Relaxed structures from a DFT study of the etch step (*Ge)2(*SiCl)GeCl + HCl(g) → (*Ge)2GeCl2 + *SiHCl (HCl breaking the Ge-Si dimer bond) on Si0.5Ge0.5(100)-(2×1), with one Cl on each dimer atom

They can include metastable forms, forms that only their symmetry keeps from distorting, and reference structures, such as a clean host or a free molecule. Many lattices were held, and may come from another functional. Learned potentials proposed many of the starting structures, and made any amorphous part.

A slab (9 Cl, 28 Ge, 17 H and 28 Si atoms), relaxed in r2SCAN+rVV10 with the first 32 atoms held:
82
Lattice="11.0667 0 0 0 11.0667 0 0 0 27.5" pbc="T T F"
H 3.596 0.844 6.008
H 9.13 0.837 6.005
H 4.705 1.918 6.013
H 10.255 1.961 6.027
H 0.814 3.578 6.035
H 6.37 3.603 6.013
H 1.926 4.693 6.019
H 7.489 4.716 6.039
H 9.122 6.337 6.039
H 3.593 6.367 6
H 4.722 7.495 6.027
H 10.248 7.492 6.04
H 0.82 9.111 6.042
H 6.348 9.117 6.04
H 1.931 10.231 6.012
H 7.464 10.232 6.009
Ge 2.767 0 6.954
Ge 8.3 0 6.954
Si 0 2.767 6.954
Ge 5.533 2.767 6.954
Ge 2.767 5.533 6.954
Si 8.3 5.533 6.954
Si 0 8.3 6.954
Si 5.533 8.3 6.954
Si 1.383 1.383 8.337
Ge 6.917 1.383 8.337
Si 4.15 4.15 8.337
Ge 9.683 4.15 8.337
Si 1.383 6.917 8.337
Si 6.917 6.917 8.337
Ge 4.15 9.683 8.337
Ge 9.683 9.683 8.337
Si 2.723 2.806 9.666
Si 0.05 5.514 9.7
Ge 5.536 5.534 9.722
Ge 2.753 8.281 9.74
Si 8.256 8.299 9.682
Si 5.546 11.048 9.713
Ge 0.002 0.044 9.76
Ge 8.331 2.744 9.784
Ge 4.111 1.384 10.99
Ge 9.66 6.898 10.992
Si 1.365 4.123 11.122
Si 6.938 4.167 11.068
Si 1.401 9.703 11.066
Si 9.714 1.4 11.222
Ge 4.16 6.922 11.217
Ge 6.904 9.663 11.162
Ge 5.535 2.777 12.374
Si 8.276 5.542 12.383
Ge 11.051 8.326 12.374
Si 2.769 11.052 12.383
Si 0.036 2.761 12.566
Ge 2.726 5.487 12.597
Si 5.536 8.306 12.642
Ge 8.337 11.06 12.622
Si 1.429 1.289 13.826
Ge 6.827 1.411 13.937
Ge 4.215 4.096 13.945
Ge 9.657 4.226 13.868
Si 6.966 6.845 13.858
Ge 1.295 6.963 13.927
Si 9.77 9.629 13.91
Si 4.103 9.768 13.857
Si 5.007 0.443 15.143
Ge 3.258 2.178 15.12
Ge 7.756 3.328 15.131
Si 6.033 5.097 15.137
Ge 8.809 7.778 15.102
Ge 2.248 8.879 15.106
Si 0.477 10.608 15.091
Si 10.549 6.035 15.16
Cl 11.048 0.065 17.005
Cl 2.682 2.684 17.142
Cl 11.015 5.536 17.084
Cl 5.565 5.602 17.061
Cl 8.251 8.313 17.127
Cl 5.497 11.014 17.062
Cl 8.292 2.854 17.189
Cl 2.759 8.398 17.156
H 6.384 2.946 18.744
Cl 5.548 2.836 19.713

A slab (9 Cl, 28 Ge, 17 H and 28 Si atoms), relaxed in r2SCAN+rVV10 with the first 32 atoms held:
82
Lattice="11.0667 0 0 0 11.0667 0 0 0 27.5" pbc="T T F"
H 3.596 0.844 6.008
H 9.13 0.837 6.005
H 4.705 1.918 6.013
H 10.255 1.961 6.027
H 0.814 3.578 6.035
H 6.37 3.603 6.013
H 1.926 4.693 6.019
H 7.489 4.716 6.039
H 9.122 6.337 6.039
H 3.593 6.367 6
H 4.722 7.495 6.027
H 10.248 7.492 6.04
H 0.82 9.111 6.042
H 6.348 9.117 6.04
H 1.931 10.231 6.012
H 7.464 10.232 6.009
Ge 2.767 0 6.954
Ge 8.3 0 6.954
Si 0 2.767 6.954
Ge 5.533 2.767 6.954
Ge 2.767 5.533 6.954
Si 8.3 5.533 6.954
Si 0 8.3 6.954
Si 5.533 8.3 6.954
Si 1.383 1.383 8.337
Ge 6.917 1.383 8.337
Si 4.15 4.15 8.337
Ge 9.683 4.15 8.337
Si 1.383 6.917 8.337
Si 6.917 6.917 8.337
Ge 4.15 9.683 8.337
Ge 9.683 9.683 8.337
Si 2.735 2.792 9.662
Si 0.038 5.509 9.698
Ge 5.534 5.535 9.721
Ge 2.748 8.286 9.739
Si 8.27 8.288 9.677
Si 5.551 11.06 9.712
Ge 0 0.046 9.767
Ge 8.334 2.74 9.795
Ge 4.129 1.394 11.014
Ge 9.648 6.879 11.015
Si 1.338 4.081 11.087
Si 6.932 4.166 11.075
Si 1.398 9.704 11.074
Ge 6.947 9.691 11.127
Si 9.715 1.397 11.245
Ge 4.156 6.924 11.209
Ge 5.538 2.809 12.421
Si 8.242 5.532 12.418
Ge 11.034 8.327 12.379
Si 2.768 11.064 12.388
Ge 2.675 5.456 12.517
Si 0.044 2.739 12.6
Si 5.564 8.36 12.562
Ge 8.36 11.048 12.663
Si 6.952 6.943 13.814
Si 4.143 9.769 13.802
Si 1.428 1.239 13.886
Ge 4.107 4.107 13.914
Ge 9.657 4.234 13.887
Ge 1.277 6.906 13.865
Ge 6.802 1.391 13.957
Si 9.82 9.628 13.976
H 6.798 4.305 15.05
Ge 2.358 8.745 14.995
Ge 3.248 2.171 15.148
Si 5.756 5.371 15.051
Ge 8.812 7.781 15.122
Si 4.989 0.424 15.161
Si 10.552 6.034 15.174
Si 0.629 10.458 15.15
Ge 8.264 2.8 15.324
Cl 9.724 1.358 16.059
Cl 5.322 5.876 16.964
Cl 2.944 8.183 17.004
Cl 11.04 5.517 17.087
Cl 8.25 8.3 17.15
Cl 5.489 10.968 17.07
Cl 2.699 2.687 17.178
Cl 0.612 10.553 17.208
Cl 7.688 3.452 17.311

A slab (9 Cl, 28 Ge, 17 H and 28 Si atoms), relaxed in r2SCAN+rVV10 with the first 32 atoms held:
82
Lattice="11.0667 0 0 0 11.0667 0 0 0 27.5" pbc="T T F"
H 3.596 0.844 6.008
H 9.13 0.837 6.005
H 4.705 1.918 6.013
H 10.255 1.961 6.027
H 0.814 3.578 6.035
H 6.37 3.603 6.013
H 1.926 4.693 6.019
H 7.489 4.716 6.039
H 9.122 6.337 6.039
H 3.593 6.367 6
H 4.722 7.495 6.027
H 10.248 7.492 6.04
H 0.82 9.111 6.042
H 6.348 9.117 6.04
H 1.931 10.231 6.012
H 7.464 10.232 6.009
Ge 2.767 0 6.954
Ge 8.3 0 6.954
Si 0 2.767 6.954
Ge 5.533 2.767 6.954
Ge 2.767 5.533 6.954
Si 8.3 5.533 6.954
Si 0 8.3 6.954
Si 5.533 8.3 6.954
Si 1.383 1.383 8.337
Ge 6.917 1.383 8.337
Si 4.15 4.15 8.337
Ge 9.683 4.15 8.337
Si 1.383 6.917 8.337
Si 6.917 6.917 8.337
Ge 4.15 9.683 8.337
Ge 9.683 9.683 8.337
Si 2.723 2.807 9.667
Si 0.05 5.514 9.7
Ge 5.536 5.534 9.721
Ge 2.754 8.282 9.74
Si 8.255 8.3 9.683
Si 5.546 11.047 9.713
Ge 0.003 0.044 9.759
Ge 8.331 2.744 9.784
Ge 4.111 1.384 10.99
Ge 9.66 6.899 10.991
Si 1.364 4.124 11.122
Si 6.938 4.166 11.068
Si 1.402 9.704 11.066
Si 9.715 1.4 11.221
Ge 4.16 6.921 11.218
Ge 6.902 9.662 11.164
Ge 5.535 2.777 12.374
Si 8.277 5.542 12.383
Ge 11.051 8.326 12.373
Si 2.769 11.054 12.383
Si 0.036 2.762 12.566
Ge 2.725 5.489 12.598
Si 5.534 8.306 12.644
Ge 8.337 11.06 12.621
Si 1.43 1.292 13.826
Ge 6.827 1.412 13.935
Ge 4.214 4.098 13.945
Ge 9.658 4.227 13.869
Si 6.967 6.845 13.858
Ge 1.295 6.968 13.926
Si 9.77 9.63 13.908
Si 4.104 9.77 13.858
Si 5.008 0.446 15.143
Ge 3.259 2.181 15.121
Ge 7.756 3.327 15.129
Si 6.035 5.096 15.137
Ge 8.811 7.778 15.101
Ge 2.246 8.884 15.106
Si 0.475 10.612 15.089
Si 10.551 6.036 15.161
Cl 11.037 0.078 16.998
Cl 2.699 2.685 17.149
Cl 11.018 5.532 17.082
Cl 5.567 5.591 17.064
Cl 8.245 8.318 17.122
Cl 5.493 11.025 17.066
Cl 8.283 2.843 17.186
Cl 2.763 8.394 17.152
H 6.375 2.844 18.773
Cl 5.573 2.754 19.773

A slab (9 Cl, 28 Ge, 17 H and 28 Si atoms), relaxed in r2SCAN+rVV10 with the first 32 atoms held:
82
Lattice="11.0667 0 0 0 11.0667 0 0 0 27.5" pbc="T T F"
H 3.596 0.844 6.008
H 9.13 0.837 6.005
H 4.705 1.918 6.013
H 10.255 1.961 6.027
H 0.814 3.578 6.035
H 6.37 3.603 6.013
H 1.926 4.693 6.019
H 7.489 4.716 6.039
H 9.122 6.337 6.039
H 3.593 6.367 6
H 4.722 7.495 6.027
H 10.248 7.492 6.04
H 0.82 9.111 6.042
H 6.348 9.117 6.04
H 1.931 10.231 6.012
H 7.464 10.232 6.009
Ge 2.767 0 6.954
Ge 8.3 0 6.954
Si 0 2.767 6.954
Ge 5.533 2.767 6.954
Ge 2.767 5.533 6.954
Si 8.3 5.533 6.954
Si 0 8.3 6.954
Si 5.533 8.3 6.954
Si 1.383 1.383 8.337
Ge 6.917 1.383 8.337
Si 4.15 4.15 8.337
Ge 9.683 4.15 8.337
Si 1.383 6.917 8.337
Si 6.917 6.917 8.337
Ge 4.15 9.683 8.337
Ge 9.683 9.683 8.337
Si 2.722 2.807 9.666
Si 0.049 5.514 9.7
Ge 5.536 5.534 9.722
Ge 2.753 8.282 9.74
Si 8.255 8.3 9.682
Si 5.546 11.047 9.713
Ge 0.002 0.044 9.761
Ge 8.331 2.744 9.785
Ge 4.108 1.382 10.988
Ge 9.658 6.898 10.991
Si 1.363 4.123 11.121
Si 6.937 4.166 11.07
Si 1.4 9.703 11.068
Si 9.714 1.4 11.222
Ge 4.16 6.922 11.218
Ge 6.903 9.662 11.164
Ge 5.534 2.771 12.372
Si 8.276 5.542 12.384
Ge 11.05 8.324 12.375
Si 2.768 11.052 12.385
Si 0.033 2.764 12.567
Ge 2.723 5.488 12.596
Si 5.536 8.305 12.644
Ge 8.336 11.06 12.622
Si 1.425 1.29 13.827
Ge 6.83 1.415 13.936
Ge 4.218 4.102 13.94
Ge 9.652 4.225 13.87
Si 6.966 6.845 13.861
Ge 1.294 6.964 13.928
Si 9.769 9.629 13.911
Si 4.103 9.767 13.859
Si 5.012 0.442 15.141
Ge 3.265 2.178 15.104
Ge 7.759 3.325 15.145
Si 6.038 5.093 15.139
Ge 8.811 7.777 15.107
Ge 2.247 8.879 15.11
Si 0.476 10.608 15.093
Si 10.55 6.032 15.162
Cl 11.048 0.074 17.004
Cl 2.68 2.685 17.146
Cl 11.021 5.525 17.082
Cl 5.552 5.593 17.06
Cl 8.247 8.316 17.128
Cl 5.479 11.028 17.07
Cl 8.255 2.85 17.189
Cl 2.759 8.398 17.16
H 4.522 2.611 18.763
Cl 5.301 2.686 19.783
